Relaxed structures: IrGe on AlAs(001)

The contact is strained to fit the semiconductor's face, in one or more orientations, and the learned potential PET-MAD chose the terminations. DFT then relaxed each cell, with the semiconductor's middle held.

A periodic cell with two interfaces (Al41As38Ge34Ir37), relaxed in r2SCAN:
150
Lattice="4.0138 8.0275 0 -8.0275 4.0138 0 -0.6997 -0.4926 35.9982" pbc="T T T"
As -4.014 2.007 0
As 0 2.007 0
As -4.014 6.021 0
As 0 6.021 0
As -4.014 10.034 0
Al -2.007 2.007 1.419
Al -6.021 6.021 1.419
Al -2.007 6.021 1.419
Al 2.007 6.021 1.419
Al -2.007 10.034 1.419
As -6.021 4.014 2.838
As -2.007 4.014 2.838
As -6.021 8.028 2.838
As -2.007 8.027 2.838
As 2.007 8.027 2.838
Al -8.028 4.014 4.257
Al -4.014 4.014 4.257
Al 0 4.014 4.257
Al -4.014 8.027 4.257
Al 0 8.027 4.257
As -4.072 2.029 5.66
As 0.019 2 5.688
As -4.03 6.011 5.692
As 0.039 5.991 5.672
As -4.012 10.057 5.689
Al -2.046 2.017 7.015
Al -1.977 6 7.054
Al 2.033 6.004 7.121
Al -2.038 10.111 7.15
Al -6.025 5.999 7.159
As -1.929 8.037 8.392
As 1.788 8.071 8.439
As -2.052 3.976 8.463
As -5.856 7.996 8.59
As -6.044 4.047 8.749
Al 0.033 3.995 9.757
Al -0.35 0.251 9.871
Al -3.772 7.404 9.858
Al -0.096 8.32 10.083
Al -3.601 3.969 10.447
As -0.495 5.998 11.124
Al -6.387 3.227 11.271
As -0.423 2.32 11.493
As -2.615 8.657 11.658
Ir -2.861 6.122 11.777
Ir -4.441 1.979 11.993
Ir 1.282 4.03 12.031
Ir -0.424 0.007 12.265
Ge -5.247 6.238 12.585
Ge 1.117 8.182 12.602
Ge 2.682 5.898 12.872
Ge -3.352 4.063 13.085
Ir -1.802 2.149 13.518
Ir 0.152 6.108 13.513
Ir -5.816 4.097 13.573
Ir -3.873 8.033 13.663
Ge 0.117 3.675 14.168
Ge -1.911 9.735 14.202
Ge -1.922 6.888 14.528
Ge 0.08 0.949 14.642
Ir 0.024 8.527 14.945
Ir -4.08 10.518 14.966
Ir -1.993 4.446 15.13
Ir -6.002 6.476 15.115
Ge 1.493 6.583 15.629
Ge -4.493 4.54 15.675
Ge -2.768 2.334 16.062
Ge -4.796 8.438 16.081
Ir -1.258 0.389 16.649
Ir -5.269 2.416 16.627
Ir 0.734 4.473 16.572
Ir -3.246 6.473 16.558
Ge -1.257 7.993 17.122
Ge 0.714 2.003 17.209
Ge -1.402 5.23 17.602
Ge -3.404 11.196 17.58
Ir -1.44 2.755 18.119
Ir -3.431 8.739 18.128
Ir -5.473 4.746 18.165
Ir 0.569 6.742 18.182
Ge -3.933 2.828 18.703
Ge 2.069 4.781 18.679
Ge -4.182 6.631 19.082
Ge 1.832 8.661 19.103
Ir -0.663 8.748 19.631
Ir -2.681 4.699 19.684
Ir -6.689 6.712 19.721
Ir -4.717 10.697 19.678
Ge -6.749 4.239 20.243
Ge -0.722 6.283 20.254
Ge -2.783 9.49 20.539
Ge -0.82 3.456 20.652
Ir -0.869 1.005 21.19
Ir -2.842 7.059 21.205
Ir -4.927 2.982 21.296
Ir 1.08 5.002 21.265
Ge -5.326 7.17 21.704
Ge 0.622 9.042 21.744
Ge -3.666 4.906 22.057
Ge 2.34 6.908 22.052
Ir -2.195 2.995 22.715
Ir -4.086 9.075 22.662
Ir -6.16 5.148 22.751
Ir -0.003 6.968 22.962
Ge -6.221 2.74 23.368
Ge -0.087 4.481 23.436
Ge -0.38 1.753 23.606
Ge -2.214 7.838 23.65
Ir -2.327 5.472 24.104
Ir -0.406 9.457 24.215
Ir -4.428 11.429 24.161
Ge -4.633 5.848 24.553
Al -5.289 9.197 24.78
Ir -6.645 6.996 24.963
Ge 1.283 7.802 25.027
Al -3.03 3.208 25.088
Al -7.165 4.762 25.721
Ir 0.521 5.435 25.826
Al -1.755 9.578 26.172
Al -1.902 5.684 26.461
As 1.279 3.692 27.343
As -2.652 3.551 27.511
As 1.122 7.302 27.458
As -2.688 7.714 27.5
As -6.643 3.388 27.593
Al 3.23 7.402 28.812
Al -4.733 7.633 28.823
Al -0.663 3.444 28.878
Al -4.628 3.619 28.955
Al -0.75 7.585 28.987
As -0.703 1.421 30.273
As -0.699 5.492 30.318
As -4.714 5.634 30.304
As -4.723 9.533 30.351
As -0.685 9.609 30.357
Al -2.707 1.514 31.741
Al -6.72 5.528 31.741
Al -2.707 5.528 31.741
Al 1.307 5.528 31.741
Al -2.707 9.542 31.741
As -6.72 3.521 33.16
As -2.707 3.521 33.16
As 1.307 3.521 33.16
As -2.707 7.535 33.16
As 1.307 7.535 33.16
Al -4.713 3.521 34.579
Al -0.7 3.521 34.579
Al -4.713 7.535 34.579
Al -0.7 7.535 34.579
Al 3.314 7.535 34.579

A periodic cell with two interfaces (Al48As42Ge37Ir40), relaxed in r2SCAN:
167
Lattice="4.0138 4.0138 0 -12.0413 12.0413 0 2.1329 -2.9294 33.6103" pbc="T T T"
As 0 2.007 0
As -4.014 6.021 0
As 0 6.021 0
As -8.027 10.034 0
As -4.014 10.034 0
As -8.027 14.048 0
Al -2.007 2.007 1.419
Al 2.007 2.007 1.419
Al -6.021 6.021 1.419
Al -2.007 6.021 1.419
Al -10.034 10.034 1.419
Al -6.021 10.034 1.419
As -2.007 4.014 2.838
As 2.007 4.014 2.838
As -6.021 8.028 2.838
As -2.007 8.028 2.838
As -10.034 12.041 2.838
As -6.021 12.041 2.838
Al 0 0 4.257
Al -4.014 4.014 4.257
Al 0 4.014 4.257
Al -8.027 8.027 4.257
Al -4.014 8.027 4.257
Al -8.027 12.041 4.257
As -4.018 10.057 5.621
As -8.068 14.035 5.641
As -0.057 2.007 5.737
As -3.933 6.027 5.691
As 0.034 6.021 5.695
As -8.062 10.017 5.676
Al -6.02 6.068 6.997
Al -6.006 10.032 7.037
Al 1.994 1.971 7.085
Al -10.105 9.95 7.067
Al -2.06 2.082 7.237
Al -1.917 6.145 7.163
As -5.831 8.037 8.431
As -1.933 8.201 8.521
As -10.059 11.945 8.495
As -6.231 11.977 8.482
As 2.03 3.919 8.577
As -2.047 4.159 8.633
Al -8.072 8.319 9.501
Al -4.084 5.371 9.899
Ge 0.047 -0.219 10.121
Ir -3.858 7.818 10.052
Al -8.248 11.819 10.193
Al 1.565 2.442 10.517
Al -1.104 3.807 10.844
Al -5.802 8.773 11.159
Ge -1.824 7.642 11.421
Ge -3.72 10.598 11.39
Ge 1.327 5.735 11.537
Ir -8.031 9.721 11.49
Ge -6.202 12.825 11.677
Ir -8.4 13.905 11.686
Ir -0.303 1.559 11.821
Ir -3.445 4.045 12.002
Ir -10.132 11.507 12.131
Ir -5.392 6.401 12.154
Ir -0.916 5.624 12.529
Ir 1.551 3.626 12.737
Ir -3.584 8.568 12.815
Ir -5.73 10.751 12.936
Ge -3.275 6.07 13.443
Ge -0.911 3.401 13.546
Ge 1.526 1.28 13.566
Ge -8.183 10.989 13.617
Ge -5.893 8.367 13.749
Ge -7.018 14.437 14.217
Ge 0.18 7.16 14.393
Ge 2.754 4.802 14.485
Ge -2.131 9.657 14.486
Ge -4.664 12.036 14.727
Ir 2.765 2.381 15.32
Ir 0.283 4.759 15.28
Ir -2.191 7.205 15.317
Ir -7.103 12.21 15.401
Ir -4.558 9.591 15.456
Ir 0.771 0.331 15.801
Ir -1.802 2.826 15.782
Ir -4.139 5.156 15.805
Ir -6.588 7.6 15.948
Ir -9.104 10.19 15.878
Ge 0.648 2.758 16.675
Ge -1.695 5.221 16.694
Ge -4.135 7.593 16.801
Ge -6.602 10.126 16.763
Ge -8.973 12.54 16.913
Ge 1.026 5.508 17.537
Ge 3.438 3.223 17.592
Ge -1.234 7.994 17.638
Ge -3.818 10.335 17.749
Ge -6.23 12.996 17.779
Ir -0.587 1.576 18.47
Ir -2.826 3.852 18.462
Ir 1.711 -0.652 18.606
Ir -5.448 6.431 18.552
Ir -7.722 8.863 18.611
Ir 1.43 3.567 19.053
Ir -0.895 5.913 19.064
Ir -3.214 8.205 19.084
Ir -5.76 10.983 19.087
Ir 3.7 1.348 19.206
Ge -5.597 8.59 19.788
Ge -3.37 5.85 19.908
Ge -8.266 10.874 19.931
Ge -0.88 3.581 19.969
Ge 1.32 1.269 20.115
Ge 2.517 4.796 20.826
Ge 0.346 7.139 20.787
Ge -2.037 9.476 20.79
Ge 4.908 2.576 20.954
Ge -8.439 8.052 20.971
Ir -4.373 9.616 21.744
Ir -6.914 12.069 21.651
Ir -1.981 7.172 21.804
Ir 2.522 2.615 21.932
Ir -6.191 7.527 22.007
Ir -9.131 10.139 22.141
Ir -1.644 2.728 22.165
Ir -4.08 5.292 22.274
Ir 0.576 0.667 22.423
Ge -1.654 5.009 22.643
Al -6.674 9.877 22.767
Ge 3.121 0.405 22.976
Al -3.963 7.602 23.333
Al 0.562 3.121 23.401
Al -0.095 7.185 23.594
Al -3.738 10.884 23.806
Al 3.726 3.048 24.01
As -7.902 9.081 24.921
As 0.261 5.125 24.96
As -3.969 5.209 25.012
As 0.159 1.239 25.1
As 4.056 1.021 25.232
As -3.86 9 25.326
Al -1.867 5.117 26.363
Al -5.841 13.096 26.448
Al 2.153 5.187 26.514
Al -5.969 9.077 26.515
Al 2.085 1.084 26.622
Al -1.829 9.086 26.594
As 2.119 -0.976 27.933
As -1.874 3.164 27.909
As 2.125 3.151 27.94
As -1.855 7.047 27.929
As -5.898 11.11 27.91
As -5.901 7.097 27.966
Al 0.126 3.091 29.353
Al 4.14 3.091 29.353
Al -3.888 7.105 29.353
Al 0.126 7.105 29.353
Al -7.901 11.119 29.353
Al -3.888 11.119 29.353
As 0.126 1.084 30.772
As 4.14 1.084 30.772
As -3.888 5.098 30.772
As 0.126 5.098 30.772
As -7.902 9.112 30.772
As -3.888 9.112 30.772
Al 2.133 1.084 32.191
Al -1.881 5.098 32.191
Al 2.133 5.098 32.191
Al -5.895 9.112 32.191
Al -1.881 9.112 32.191
Al -5.895 13.126 32.191

A periodic cell with two interfaces (Al49As42Ge53Ir59), relaxed in r2SCAN:
203
Lattice="4.0138 8.0275 0 -8.0275 8.0275 0 -5.0429 0.757 39.0069" pbc="T T T"
As 0 2.007 0
As -4.014 6.021 0
As 0 6.021 0
As -4.014 10.034 0
As 0 10.034 0
As -4.014 14.048 0
Al -2.007 2.007 1.419
Al -6.021 6.021 1.419
Al -2.007 6.021 1.419
Al 2.007 6.021 1.419
Al -6.021 10.034 1.419
Al -2.007 10.034 1.419
As -2.007 4.014 2.838
As -6.021 8.027 2.838
As -2.007 8.028 2.838
As 2.007 8.027 2.838
As -6.021 12.041 2.838
As -2.007 12.041 2.838
Al -4.014 4.014 4.257
Al 0 4.014 4.257
Al -8.028 8.028 4.257
Al -4.014 8.027 4.257
Al 0 8.027 4.257
Al -4.014 12.041 4.257
As -4.003 14.064 5.64
As -0.104 2.004 5.683
As -3.987 6.034 5.688
As 0.036 6.027 5.702
As -3.985 10.024 5.681
As -0.001 9.999 5.698
Al -6.074 9.998 6.982
Al -6.04 6.097 7.067
Al -1.969 6.093 7.14
Al -5.947 14.019 7.118
Al -2.077 1.996 7.224
Al -1.975 9.937 7.172
As -6.021 11.952 8.421
As -2.069 12.052 8.385
As -2.276 4.088 8.479
As -6.058 8.124 8.505
As -2.069 7.959 8.711
As 1.949 7.951 8.655
Al -3.965 11.494 9.78
Al -4.277 4.63 9.881
Al -7.856 8.936 10.151
Al 0.086 7.466 10.27
Al -4.247 8.295 10.275
Al -6.504 12.888 10.626
Ge -1.593 3.798 10.781
Ir -5.416 15.11 10.933
Ge -7.045 6.626 11.059
Ge -1.049 10.097 11.239
Ir -2.012 7.859 11.515
Ir -4.766 6.254 11.696
Ir -7.582 10.901 11.684
Ir -2.496 1.358 11.787
Ir -3.428 10.169 11.8
Ir -4.301 12.797 11.85
Ir -0.406 5.561 12.028
Ir -3.675 3.781 12.158
Ir -6.108 8.644 12.169
Ge -2.083 12.355 12.896
Ge -2.721 6.04 13.012
Ge 0.349 7.674 13.033
Ge -5.454 10.92 13.012
Ge -8.489 9.049 13.059
Ge -2.32 8.757 13.867
Ge -7.893 11.991 13.944
Ge -5.418 7.183 14.037
Ge -3.02 2.309 14.099
Ge -4.756 13.668 14.116
Ir -4.574 9.417 14.821
Ir -1.394 10.979 14.805
Ir -2.111 4.577 14.852
Ir 0.97 6.157 14.872
Ir -7.76 7.754 14.938
Ir -6.565 5.383 15.261
Ir -3.326 6.992 15.335
Ir -0.255 8.56 15.319
Ir -8.92 10.187 15.347
Ir -5.835 11.786 15.358
Ge -4.237 4.717 16.148
Ge -6.617 9.545 16.23
Ge -3.461 11.173 16.18
Ge -5.902 15.97 16.18
Ge -1.081 6.324 16.274
Ge -1.683 3.617 17.2
Ge -7.284 6.748 17.247
Ge -4.117 8.469 17.17
Ge -0.917 10.057 17.196
Ge -6.538 13.293 17.22
Ir -2.602 1.36 18.032
Ir -4.933 6.194 18.017
Ir -4.232 12.593 18.045
Ir -1.792 7.812 18.075
Ir -7.363 11.025 18.053
Ir -3.77 3.783 18.515
Ir -6.202 8.585 18.525
Ir -2.992 10.213 18.542
Ir -5.37 15.029 18.55
Ir -0.593 5.384 18.568
Ge -6.13 4.456 19.345
Ge -2.903 6.052 19.423
Ge 0.3 7.637 19.389
Ge -8.539 9.275 19.372
Ge -5.312 10.823 19.413
Ge -3.055 2.331 20.389
Ge -5.423 7.121 20.361
Ge -2.267 8.731 20.401
Ge -7.854 11.904 20.379
Ge -4.676 13.572 20.416
Ir -7.716 7.812 21.203
Ir -1.389 10.989 21.2
Ir -2.13 4.596 21.251
Ir -4.614 9.38 21.297
Ir -7.061 14.163 21.271
Ir -6.577 5.376 21.702
Ir -0.167 8.576 21.72
Ir -9.006 10.192 21.735
Ir -5.79 11.781 21.734
Ir -3.394 6.989 21.774
Ge -9.843 7.918 22.445
Ge -4.257 4.721 22.527
Ge -1.081 6.371 22.636
Ge -3.443 11.159 22.576
Ge -6.693 9.548 22.655
Ge -7.29 6.846 23.545
Ge -0.9 10.008 23.537
Ge -1.711 3.675 23.584
Ge -4.119 8.493 23.624
Ge -6.565 13.154 23.579
Ir -10.557 9.39 24.319
Ir -4.935 6.232 24.43
Ir -4.226 12.591 24.413
Ir -1.813 7.77 24.546
Ir -7.496 10.956 24.551
Ir -3.853 3.766 24.833
Ir -9.433 6.963 24.79
Ir -2.913 10.213 24.945
Ir -6.213 8.569 25.025
Ir -8.54 13.428 24.997
Ge -5.291 10.765 25.642
Ge -6.144 4.493 25.69
Ge -2.897 5.944 25.752
Ge -7.674 15.648 25.768
Ge -8.505 9.098 25.858
Ge -3.098 2.279 26.53
Ge -8.533 6.207 26.842
Ge -5.321 7.108 26.845
Ge -8.155 11.967 26.902
Ge -2.273 8.732 26.963
Ir -5.295 2.898 27.452
Ir -2.576 4.589 27.754
Ir -4.847 9.686 27.762
Ir -6.794 13.821 27.846
Ir -6.692 5.151 27.987
Ir -7.397 8.079 28.029
Ir -9.247 10.13 28.009
Al -4.996 12.076 28.048
Ir 0.16 8.489 28.056
Al -1.105 6.429 28.372
Ir -3.511 7.129 28.635
Al -9.672 7.724 28.81
Al -6.907 10.424 28.986
Al -3.595 2.794 29.181
Al -2.938 10.701 29.158
Al -5.804 6.818 29.551
As -3.016 5.145 30.201
As -6.952 12.688 30.16
As -3.105 8.71 30.529
As -6.99 4.745 30.566
As -11.163 8.91 30.613
As -7.081 8.636 30.657
Al -8.991 12.843 31.687
Al -5.086 12.857 31.827
Al -4.959 4.713 31.896
Al -1.131 8.68 31.982
Al -9.122 8.792 31.99
Al -5.006 8.799 32.004
As -5.035 2.72 33.33
As -5.023 6.735 33.343
As -9.084 6.768 33.342
As -9.052 10.873 33.263
As -5.055 10.857 33.32
As -9.046 14.705 33.33
Al -7.05 6.778 34.75
Al -3.036 6.778 34.75
Al -11.063 10.791 34.75
Al -7.05 10.791 34.75
Al -3.036 10.791 34.75
Al -7.05 14.805 34.75
As -7.05 4.771 36.169
As -3.036 4.771 36.169
As -11.063 8.785 36.169
As -7.05 8.785 36.169
As -3.036 8.785 36.169
As -7.05 12.798 36.169
Al -5.043 4.771 37.588
Al -9.057 8.785 37.588
Al -5.043 8.785 37.588
Al -1.029 8.785 37.588
Al -9.057 12.798 37.588
Al -5.043 12.798 37.588

A periodic cell with two interfaces (Al36As32Ge21Ir22), relaxed in r2SCAN:
111
Lattice="4.0138 4.0138 0 -8.0275 8.0275 0 -1.742 -1.8676 35.063" pbc="T T T"
As 0 2.007 0
As -4.014 6.021 0
As 0 6.021 0
As -4.014 10.034 0
Al -2.007 2.007 1.419
Al 2.007 2.007 1.419
Al -6.021 6.021 1.419
Al -2.007 6.021 1.419
As -2.007 4.014 2.838
As 2.007 4.014 2.838
As -6.021 8.027 2.838
As -2.007 8.027 2.838
Al 0 0 4.257
Al -4.014 4.014 4.257
Al 0 4.014 4.257
Al -4.014 8.027 4.257
As 0.005 2.004 5.68
As -4.015 6.024 5.682
As 0.003 6.021 5.675
As -4.017 10.034 5.679
Al -2.005 1.993 7.09
Al 2.007 1.989 7.103
Al -6.026 6.027 7.099
Al -1.999 6.057 7.092
As -2.009 4.025 8.467
As 2.017 3.996 8.526
As -6.016 8.019 8.54
As -2.015 8.055 8.537
Al -0.026 4.002 9.881
Al -3.979 4.099 9.91
Al -8.025 7.973 9.959
Al -4.018 8.038 9.988
As -0.012 6.052 11.219
As 0 2 11.348
As -4.073 6.048 11.431
As -3.964 10.02 11.466
Al -1.938 6.589 12.648
Al -2.063 1.76 12.658
Al -6.034 9.539 12.706
Al -6.052 5.945 13.134
Ir -3.666 5.847 14.293
Ge -3.408 3.291 14.414
Ir -0.92 3.234 14.464
Ge -0.546 -0.004 14.591
Ir -1.674 7.981 14.623
Ir -6.154 8.096 14.577
Ir 1.299 4.93 14.829
Ge -3.942 8.12 15.433
Ge -1.517 5.351 15.454
Ge 1.206 2.398 15.579
Ge -4.329 5.149 16.601
Ge -1.61 2.385 16.686
Ge -7.05 7.791 16.939
Ir -4.116 2.543 17.024
Ir -1.468 -0.244 17.214
Ir -6.814 5.209 17.337
Ir -2.174 4.608 17.808
Ir -4.841 7.273 17.757
Ir 0.433 1.93 17.981
Ge -2.208 7.078 18.413
Ge 0.388 4.483 18.519
Ge -4.951 9.783 18.58
Ge -3.357 3.335 19.539
Ge -0.761 0.6 19.634
Ge -6.097 6.113 19.611
Ir -3.491 5.974 20.338
Ir -0.835 3.263 20.391
Ir -6.195 8.588 20.407
Ir -5.483 3.959 20.63
Ir -2.822 1.245 20.793
Ir -8.217 6.595 20.899
Ge -1.254 5.517 21.322
Ge -4.031 8.08 21.432
Ge 1.241 2.685 21.625
Ge -4.342 5.09 22.547
Ge -1.615 2.355 22.699
Ge -6.983 7.748 22.725
Ir -6.806 5.14 23.13
Ir -4.163 2.621 23.333
Ir -1.609 0 23.427
Ir -2.078 4.625 23.499
Ir 0.629 1.84 23.919
Ge -2.522 7.006 24.213
Al -4.898 9.762 24.225
Al 0.274 4.39 24.687
Al -3.522 4 25.372
Al -0.356 0.199 25.506
As -3.691 6.183 26.449
As 0.256 2.354 26.537
As -7.834 6.091 26.53
As -3.713 1.966 26.664
Al -5.759 6.199 27.872
Al -1.706 2.138 28.011
Al 2.245 2.146 27.982
Al -1.759 6.145 27.98
As -5.748 4.186 29.344
As -1.731 0.128 29.419
As -1.746 4.152 29.413
As -5.769 8.153 29.375
Al -3.749 4.153 30.806
Al 0.265 4.153 30.806
Al -7.763 8.167 30.806
Al -3.749 8.167 30.806
As -3.749 2.146 32.225
As 0.265 2.146 32.225
As -7.763 6.16 32.225
As -3.749 6.16 32.225
Al -1.742 2.146 33.644
Al -5.756 6.16 33.644
Al -1.742 6.16 33.644
Al -5.756 10.174 33.644
